Relaxed structures from a DFT study of Ni on Ge's site at the 30° Shockley partial in Ge (Fd-3m)

They can include metastable forms and reference structures, such as a clean host or a free molecule. Learned potentials proposed many of the starting structures, and made any amorphous part.

The defect in the perfect supercell (Ge575Ni, charge +1, net moment 1 μB), relaxed in r2SCAN:
576
Lattice="20.8635 -19.6703 0 20.8635 19.6703 0 0 0 16.0607" pbc="T T T"
Ge 20.862 -17.214 -0.001
Ge 23.182 -16.394 -0.001
Ge 16.228 -13.935 -0.001
Ge 23.182 -13.935 0
Ge 18.547 -13.116 -0.001
Ge 25.503 -13.115 0
Ge 11.592 -10.657 -0.001
Ge 18.547 -10.656 -0.001
Ge 25.501 -10.656 0.001
Ge 13.91 -9.837 -0.001
Ge 20.866 -9.836 0
Ge 27.824 -9.835 0.001
Ge 13.91 -7.377 -0.001
Ge 20.867 -7.377 0
Ge 9.271 -6.559 -0.001
Ge 16.228 -6.557 0
Ge 23.187 -6.556 0.001
Ge 9.272 -4.099 0
Ge 16.228 -4.098 0
Ge 23.184 -4.098 0
Ge 30.145 -4.106 0.004
Ge 4.634 -3.28 -0.001
Ge 11.59 -3.28 -0.001
Ge 18.545 -3.278 0
Ge 25.503 -3.28 -0.001
Ge 4.634 -0.821 0
Ge 11.59 -0.819 0
Ge 18.545 -0.818 0
Ge 25.501 -0.822 0
Ge 39.404 -0.824 -0.001
Ge 6.953 -0.002 0
Ge 13.908 0 0
Ge 20.864 0 -0.001
Ge 27.82 -0.004 -0.001
Ge 6.954 2.458 0.001
Ge 13.908 2.461 0
Ge 20.863 2.459 -0.001
Ge 27.818 2.455 -0.001
Ge 9.272 3.277 0
Ge 16.225 3.282 -0.002
Ge 23.181 3.278 -0.001
Ge 30.136 3.271 -0.001
Ge 37.091 3.273 -0.001
Ge 9.273 5.739 0.002
Ge 23.181 5.736 -0.001
Ge 30.138 5.733 -0.001
Ge 11.59 6.557 0.001
Ge 18.543 6.56 -0.001
Ge 25.499 6.555 -0.001
Ge 32.455 6.553 -0.001
Ge 25.498 9.013 -0.001
Ge 27.817 9.832 -0.001
Ge 27.817 12.291 -0.001
Ge 23.177 15.57 -0.001
Ge 20.861 19.667 -0.001
Ge 19.704 -16.394 2.007
Ge 19.706 -13.935 2.007
Ge 26.659 -13.935 2.009
Ge 15.069 -13.117 2.006
Ge 22.024 -13.114 2.008
Ge 15.07 -10.656 2.006
Ge 22.025 -10.656 2.007
Ge 28.982 -10.655 2.01
Ge 10.432 -9.838 2.006
Ge 17.388 -9.836 2.007
Ge 24.345 -9.835 2.009
Ge 10.432 -7.379 2.007
Ge 17.389 -7.377 2.007
Ge 24.349 -7.378 2.006
Ge 31.299 -7.369 2.011
Ge 12.75 -6.558 2.007
Ge 19.707 -6.556 2.008
Ge 26.671 -6.556 2.007
Ge 33.625 -6.57 1.998
Ge 5.793 -4.101 2.007
Ge 12.75 -4.098 2.007
Ge 19.706 -4.097 2.008
Ge 26.663 -4.1 2.008
Ge 33.606 -4.11 2.004
Ge 8.112 -3.28 2.007
Ge 15.068 -3.279 2.007
Ge 22.024 -3.278 2.007
Ge 28.98 -3.282 2.007
Ge 35.925 -3.287 2.001
Ge 1.155 -0.822 2.007
Ge 8.112 -0.821 2.008
Ge 15.067 -0.818 2.008
Ge 22.023 -0.82 2.007
Ge 28.979 -0.824 2.006
Ge 35.931 -0.827 2.007
Ge 3.474 -0.002 2.007
Ge 10.43 -0.001 2.007
Ge 17.385 0.002 2.006
Ge 24.341 -0.001 2.007
Ge 31.298 -0.015 2.003
Ge 38.247 -0.003 2.007
Ge 31.299 2.45 2.003
Ge 3.476 2.456 2.008
Ge 10.431 2.459 2.009
Ge 17.385 2.462 2.006
Ge 24.341 2.457 2.007
Ge 38.25 2.456 2.007
Ge 5.794 3.276 2.008
Ge 12.748 3.278 2.007
Ge 19.704 3.279 2.007
Ge 26.659 3.276 2.006
Ge 33.614 3.273 2.006
Ge 12.749 5.74 2.009
Ge 19.703 5.738 2.005
Ge 26.659 5.734 2.007
Ge 33.615 5.734 2.006
Ge 8.113 6.557 2.009
Ge 15.062 6.564 2.001
Ge 22.021 6.556 2.007
Ge 28.977 6.552 2.006
Ge 15.062 9.03 2.003
Ge 22.02 9.015 2.005
Ge 28.978 9.012 2.006
Ge 10.435 9.84 2.005
Ge 17.381 9.837 2.004
Ge 24.338 9.834 2.006
Ge 17.362 12.293 1.997
Ge 24.336 12.291 2.005
Ge 19.689 13.114 1.998
Ge 26.656 13.111 2.006
Ge 19.698 15.57 2.005
Ge 22.018 16.39 2.005
Ge 20.863 -17.213 4.015
Ge 23.181 -16.393 4.015
Ge 16.229 -13.935 4.014
Ge 23.182 -13.935 4.015
Ge 18.547 -13.114 4.015
Ge 25.5 -13.115 4.016
Ge 11.593 -10.657 4.014
Ge 18.548 -10.656 4.015
Ge 25.502 -10.657 4.016
Ge 13.911 -9.837 4.014
Ge 20.866 -9.835 4.015
Ge 27.82 -9.837 4.016
Ge 13.911 -7.377 4.015
Ge 20.869 -7.377 4.014
Ge 27.82 -7.378 4.018
Ge 9.271 -6.559 4.014
Ge 16.23 -6.557 4.015
Ge 23.188 -6.556 4.015
Ge 30.136 -6.559 4.019
Ge 9.271 -4.1 4.015
Ge 16.228 -4.097 4.015
Ge 23.184 -4.099 4.015
Ge 30.138 -4.101 4.016
Ge 37.086 -4.099 4.011
Ge 4.633 -3.28 4.014
Ge 11.589 -3.28 4.014
Ge 18.546 -3.277 4.015
Ge 25.502 -3.28 4.015
Ge 32.455 -3.282 4.013
Ge 4.634 -0.822 4.015
Ge 11.589 -0.82 4.015
Ge 18.545 -0.817 4.015
Ge 25.502 -0.822 4.015
Ge 32.456 -0.824 4.014
Ge 39.407 -0.822 4.014
Ge -0.002 -0.001 4.015
Ge 6.952 -0.002 4.015
Ge 13.907 0 4.015
Ge 20.864 0.001 4.015
Ge 27.819 -0.003 4.014
Ge 34.773 -0.004 4.013
Ge 6.953 2.457 4.016
Ge 13.907 2.46 4.016
Ge 20.863 2.459 4.015
Ge 27.819 2.455 4.014
Ge 34.774 2.455 4.014
Ge 9.271 3.278 4.016
Ge 16.224 3.282 4.012
Ge 23.181 3.278 4.015
Ge 30.138 3.27 4.012
Ge 37.091 3.277 4.014
Ge 9.272 5.736 4.016
Ge 16.224 5.743 4.012
Ge 23.181 5.736 4.014
Ge 30.139 5.731 4.012
Ge 11.589 6.558 4.016
Ge 18.543 6.558 4.013
Ge 25.499 6.554 4.014
Ge 32.456 6.553 4.014
Ge 11.589 9.017 4.014
Ge 18.543 9.016 4.013
Ge 25.498 9.013 4.014
Ge 13.907 9.836 4.015
Ge 20.86 9.835 4.012
Ge 27.817 9.831 4.014
Ge 13.909 12.291 4.019
Ge 20.853 12.292 4.009
Ge 27.816 12.29 4.014
Ge 16.223 13.112 4.012
Ge 23.174 13.113 4.01
Ge 23.177 15.57 4.014
Ge 18.541 16.39 4.013
Ge 19.704 -16.393 6.022
Ge 19.706 -13.935 6.022
Ge 26.66 -13.935 6.023
Ge 15.07 -13.114 6.022
Ge 22.023 -13.115 6.022
Ge 15.071 -10.656 6.022
Ge 22.025 -10.656 6.023
Ge 28.979 -10.655 6.024
Ge 10.432 -9.839 6.021
Ge 17.389 -9.835 6.022
Ge 24.343 -9.837 6.023
Ge 10.431 -7.379 6.022
Ge 17.391 -7.376 6.024
Ge 24.344 -7.379 6.024
Ge 31.296 -7.377 6.026
Ge 12.75 -6.558 6.022
Ge 19.711 -6.555 6.024
Ge 26.661 -6.557 6.025
Ge 33.611 -6.557 6.021
Ge 5.792 -4.101 6.022
Ge 12.749 -4.099 6.023
Ge 19.706 -4.097 6.023
Ge 26.661 -4.1 6.024
Ge 33.613 -4.101 6.021
Ge 8.111 -3.281 6.022
Ge 15.067 -3.278 6.023
Ge 22.025 -3.278 6.023
Ge 28.979 -3.281 6.023
Ge 35.931 -3.282 6.021
Ge 1.158 -0.821 6.022
Ge 8.111 -0.822 6.022
Ge 15.067 -0.818 6.023
Ge 22.024 -0.82 6.023
Ge 28.979 -0.822 6.023
Ge 35.931 -0.823 6.021
Ge 3.476 -0.001 6.022
Ge 10.429 -0.001 6.023
Ge 17.384 0.003 6.022
Ge 24.342 -0.002 6.023
Ge 31.296 -0.003 6.021
Ge 38.248 -0.002 6.021
Ge 3.477 2.457 6.022
Ge 10.43 2.457 6.023
Ge 17.384 2.465 6.023
Ge 24.341 2.456 6.022
Ge 31.298 2.455 6.022
Ge 38.251 2.456 6.021
Ge 5.795 3.277 6.023
Ge 12.748 3.279 6.023
Ge 19.703 3.28 6.022
Ge 26.66 3.275 6.022
Ge 33.615 3.276 6.021
Ge 12.748 5.737 6.024
Ge 19.702 5.738 6.022
Ge 26.659 5.734 6.022
Ge 33.616 5.735 6.022
Ge 28.979 6.549 6.021
Ge 8.114 6.557 6.023
Ge 15.065 6.556 6.022
Ge 22.02 6.557 6.021
Ge 15.067 9.014 6.023
Ge 22.02 9.015 6.021
Ge 28.978 9.01 6.022
Ge 10.433 9.835 6.024
Ge 17.384 9.835 6.021
Ge 24.338 9.833 6.021
Ge 17.387 12.293 6.02
Ge 24.333 12.291 6.02
Ge 19.702 13.114 6.02
Ge 26.653 13.111 6.02
Ge 19.702 15.572 6.021
Ge 22.02 16.391 6.021
Ge 20.864 -17.213 8.029
Ge 23.182 -16.393 8.03
Ge 16.23 -13.935 8.029
Ge 23.183 -13.935 8.03
Ge 18.548 -13.114 8.029
Ge 25.501 -13.115 8.03
Ge 11.592 -10.657 8.03
Ge 18.548 -10.655 8.03
Ge 25.503 -10.657 8.03
Ge 13.91 -9.837 8.029
Ge 20.867 -9.835 8.03
Ge 27.821 -9.837 8.032
Ge 13.911 -7.378 8.03
Ge 20.87 -7.377 8.033
Ge 27.823 -7.378 8.032
Ge 9.27 -6.56 8.029
Ge 16.229 -6.557 8.03
Ge 23.19 -6.556 8.034
Ge 30.139 -6.558 8.034
Ge 9.271 -4.1 8.03
Ge 16.228 -4.097 8.031
Ge 23.184 -4.099 8.032
Ge 30.139 -4.101 8.031
Ge 37.087 -4.099 8.03
Ge 4.634 -3.28 8.03
Ge 11.589 -3.28 8.03
Ge 18.545 -3.277 8.03
Ge 25.502 -3.28 8.031
Ge 32.456 -3.281 8.029
Ge 4.635 -0.822 8.03
Ge 11.589 -0.82 8.03
Ge 18.545 -0.817 8.03
Ge 25.502 -0.822 8.031
Ge 32.456 -0.823 8.029
Ge 39.408 -0.821 8.029
Ge -0.001 -0.001 8.029
Ge 6.953 -0.001 8.03
Ge 13.907 0 8.031
Ge 20.864 0 8.03
Ge 27.819 -0.003 8.031
Ge 34.774 -0.003 8.029
Ge 6.954 2.457 8.03
Ge 13.907 2.46 8.031
Ge 20.863 2.459 8.03
Ge 27.819 2.455 8.031
Ge 34.775 2.456 8.028
Ge 9.271 3.278 8.03
Ge 16.224 3.282 8.032
Ge 23.181 3.277 8.03
Ge 30.138 3.27 8.031
Ge 37.092 3.277 8.029
Ge 9.273 5.737 8.031
Ge 16.224 5.743 8.033
Ge 23.18 5.736 8.03
Ge 30.139 5.732 8.032
Ge 11.59 6.559 8.031
Ge 18.543 6.558 8.03
Ge 25.499 6.554 8.029
Ge 32.456 6.553 8.029
Ge 11.59 9.018 8.034
Ge 18.543 9.016 8.029
Ge 25.498 9.013 8.029
Ge 13.909 9.837 8.029
Ge 20.861 9.835 8.029
Ge 27.817 9.83 8.029
Ge 13.911 12.293 8.025
Ge 20.858 12.292 8.03
Ge 27.815 12.29 8.029
Ge 16.225 13.112 8.026
Ge 23.176 13.113 8.03
Ge 23.179 15.57 8.029
Ge 18.542 16.39 8.028
Ge 19.706 -16.392 10.037
Ge 19.707 -13.934 10.037
Ge 26.661 -13.934 10.037
Ge 15.07 -13.117 10.036
Ge 22.026 -13.113 10.037
Ge 15.069 -10.657 10.038
Ge 22.026 -10.655 10.039
Ge 28.984 -10.653 10.038
Ge 10.431 -9.838 10.037
Ge 17.388 -9.836 10.037
Ge 24.347 -9.835 10.038
Ge 10.431 -7.379 10.037
Ge 17.388 -7.377 10.038
Ge 24.353 -7.378 10.044
Ge 31.307 -7.368 10.044
Ge 12.749 -6.559 10.037
Ge 19.707 -6.556 10.038
Ge 26.677 -6.556 10.044
Ge 33.633 -6.569 10.046
Ge 5.793 -4.101 10.037
Ge 12.749 -4.099 10.038
Ge 19.706 -4.097 10.038
Ge 26.663 -4.1 10.04
Ge 33.608 -4.109 10.039
Ge 8.112 -3.28 10.038
Ge 15.067 -3.279 10.038
Ge 22.024 -3.279 10.039
Ge 28.981 -3.282 10.039
Ge 35.927 -3.285 10.04
Ge 1.157 -0.821 10.037
Ge 8.112 -0.821 10.038
Ge 15.067 -0.819 10.038
Ge 22.023 -0.82 10.038
Ge 28.98 -0.824 10.039
Ge 35.932 -0.826 10.035
Ge 3.476 -0.001 10.037
Ge 10.43 -0.001 10.038
Ge 17.384 0.002 10.038
Ge 24.341 -0.001 10.038
Ge 31.299 -0.014 10.04
Ge 38.249 -0.002 10.036
Ge 3.477 2.457 10.037
Ge 10.431 2.46 10.038
Ge 17.385 2.462 10.039
Ge 24.341 2.457 10.038
Ge 31.299 2.45 10.041
Ge 38.251 2.457 10.036
Ge 5.795 3.278 10.037
Ge 12.748 3.28 10.039
Ge 19.704 3.279 10.037
Ge 26.659 3.275 10.038
Ge 33.615 3.273 10.036
Ge 12.749 5.742 10.039
Ge 19.703 5.738 10.038
Ge 26.658 5.734 10.037
Ge 33.615 5.734 10.037
Ge 8.115 6.558 10.038
Ge 15.063 6.566 10.042
Ge 22.021 6.556 10.037
Ge 28.977 6.552 10.037
Ge 15.062 9.031 10.044
Ge 22.02 9.014 10.038
Ge 28.977 9.012 10.037
Ge 10.437 9.841 10.043
Ge 17.382 9.837 10.036
Ge 24.338 9.833 10.037
Ge 17.373 12.293 10.038
Ge 24.337 12.291 10.037
Ge 19.695 13.114 10.039
Ge 26.655 13.111 10.037
Ge 19.7 15.57 10.036
Ge 22.02 16.391 10.037
Ge 20.863 -17.213 12.045
Ge 23.183 -16.393 12.045
Ge 16.228 -13.935 12.045
Ge 23.184 -13.934 12.046
Ge 18.547 -13.116 12.044
Ge 25.504 -13.113 12.045
Ge 11.591 -10.657 12.045
Ge 18.547 -10.656 12.045
Ge 25.503 -10.655 12.047
Ge 13.91 -9.838 12.044
Ge 20.866 -9.836 12.045
Ge 27.827 -9.834 12.047
Ge 13.91 -7.377 12.045
Ge 20.867 -7.377 12.046
Ge 9.271 -6.559 12.045
Ge 16.228 -6.557 12.045
Ge 23.188 -6.557 12.046
Ge 9.271 -4.1 12.045
Ge 16.227 -4.098 12.046
Ge 23.184 -4.098 12.046
Ge 30.147 -4.105 12.045
Ge 37.084 -4.109 12.048
Ge 4.635 -3.28 12.045
Ge 11.589 -3.28 12.045
Ge 18.545 -3.278 12.046
Ge 25.503 -3.281 12.047
Ge 4.635 -0.821 12.044
Ge 11.59 -0.819 12.046
Ge 18.545 -0.818 12.046
Ge 25.501 -0.822 12.045
Ge 39.406 -0.823 12.044
Ge -0.001 -0.001 12.044
Ge 6.954 -0.001 12.045
Ge 13.908 0 12.046
Ge 20.863 0 12.045
Ge 27.82 -0.004 12.046
Ge 34.773 -0.008 12.043
Ge 6.955 2.459 12.045
Ge 13.908 2.461 12.046
Ge 20.863 2.459 12.045
Ge 27.818 2.454 12.045
Ge 34.773 2.457 12.044
Ge 9.273 3.279 12.046
Ge 16.224 3.282 12.046
Ge 23.181 3.278 12.045
Ge 30.137 3.271 12.045
Ge 37.092 3.274 12.043
Ge 9.275 5.741 12.046
Ge 16.224 5.745 12.046
Ge 23.18 5.736 12.045
Ge 30.137 5.733 12.045
Ge 11.592 6.562 12.047
Ge 18.543 6.56 12.045
Ge 25.499 6.555 12.045
Ge 32.455 6.552 12.044
Ge 18.54 9.019 12.047
Ge 25.498 9.013 12.045
Ge 20.858 9.835 12.044
Ge 27.817 9.832 12.044
Ge 13.904 9.883 12.05
Ge 20.855 12.293 12.044
Ge 27.816 12.291 12.045
Ge 16.185 13.103 12.043
Ge 23.176 13.112 12.045
Ge 23.178 15.57 12.044
Ge 18.542 16.389 12.043
Ge 27.842 -7.378 12.058
Ge 30.184 -6.563 12.076
Ge 32.473 -3.309 12.066
Ge 32.462 -0.834 12.052
Ge 11.6 9.027 12.052
Ge 13.816 12.367 12.154
Ge 33.605 -4.263 14.05
Ge 35.9 -3.314 14.049
Ge 17.361 12.302 14.048
Ge 19.702 -16.399 14.052
Ge 19.703 -13.937 14.052
Ge 26.664 -13.926 14.053
Ge 15.069 -13.117 14.052
Ge 22.024 -13.117 14.053
Ge 15.069 -10.656 14.052
Ge 22.023 -10.657 14.053
Ge 28.989 -10.637 14.055
Ge 10.431 -9.838 14.052
Ge 17.388 -9.836 14.053
Ge 24.345 -9.836 14.054
Ge 31.319 -9.799 14.056
Ge 10.432 -7.378 14.052
Ge 17.388 -7.377 14.053
Ge 24.346 -7.379 14.054
Ge 31.456 -7.317 14.07
Ge 12.749 -6.559 14.053
Ge 19.707 -6.556 14.053
Ge 26.67 -6.558 14.055
Ni 33.631 -6.565 14.051
Ge 5.793 -4.1 14.052
Ge 12.75 -4.098 14.053
Ge 19.706 -4.097 14.053
Ge 26.666 -4.099 14.054
Ge 8.112 -3.28 14.053
Ge 15.067 -3.279 14.053
Ge 22.024 -3.279 14.053
Ge 28.987 -3.288 14.054
Ge 1.157 -0.82 14.052
Ge 8.112 -0.82 14.053
Ge 15.068 -0.818 14.053
Ge 22.023 -0.82 14.053
Ge 28.978 -0.828 14.053
Ge 35.918 -0.836 14.051
Ge 3.478 0 14.052
Ge 10.431 -0.001 14.053
Ge 17.385 0.002 14.053
Ge 24.342 -0.002 14.053
Ge 31.297 -0.012 14.053
Ge 38.243 -0.015 14.051
Ge 3.479 2.461 14.053
Ge 10.431 2.46 14.054
Ge 17.385 2.462 14.053
Ge 24.341 2.457 14.053
Ge 31.297 2.453 14.052
Ge 38.244 2.451 14.052
Ge 5.8 3.281 14.053
Ge 12.749 3.279 14.053
Ge 19.704 3.28 14.053
Ge 26.659 3.276 14.052
Ge 33.614 3.272 14.052
Ge 12.749 5.742 14.054
Ge 19.702 5.739 14.052
Ge 26.658 5.734 14.052
Ge 33.614 5.735 14.052
Ge 8.125 6.565 14.054
Ge 15.063 6.568 14.052
Ge 22.021 6.557 14.052
Ge 28.977 6.552 14.052
Ge 15.053 9.035 14.051
Ge 22.02 9.015 14.052
Ge 28.977 9.012 14.052
Ge 17.376 9.842 14.051
Ge 24.338 9.833 14.052
Ge 24.336 12.292 14.052
Ge 19.691 13.113 14.051
Ge 26.656 13.111 14.052
Ge 19.698 15.57 14.051
Ge 22.02 16.391 14.052
Ge 30.168 -6.565 16.043
Ge 32.472 -3.313 16.034
Ge 13.798 12.354 15.955
Ge 16.172 13.103 16.045
Ge 27.833 -7.379 16.056
Ge 37.08 -4.109 16.052
Ge 32.461 -0.837 16.052
Ge 34.772 -0.01 16.059
Ge 34.773 2.455 16.059
Ge 16.224 5.745 16.058
Ge 11.596 9.021 16.058
Ge 18.539 9.019 16.056
Ge 20.858 9.835 16.059
Ge 13.901 9.874 16.054
Ge 20.854 12.293 16.057
Ge 23.175 13.113 16.058
Ge 18.539 16.387 16.057
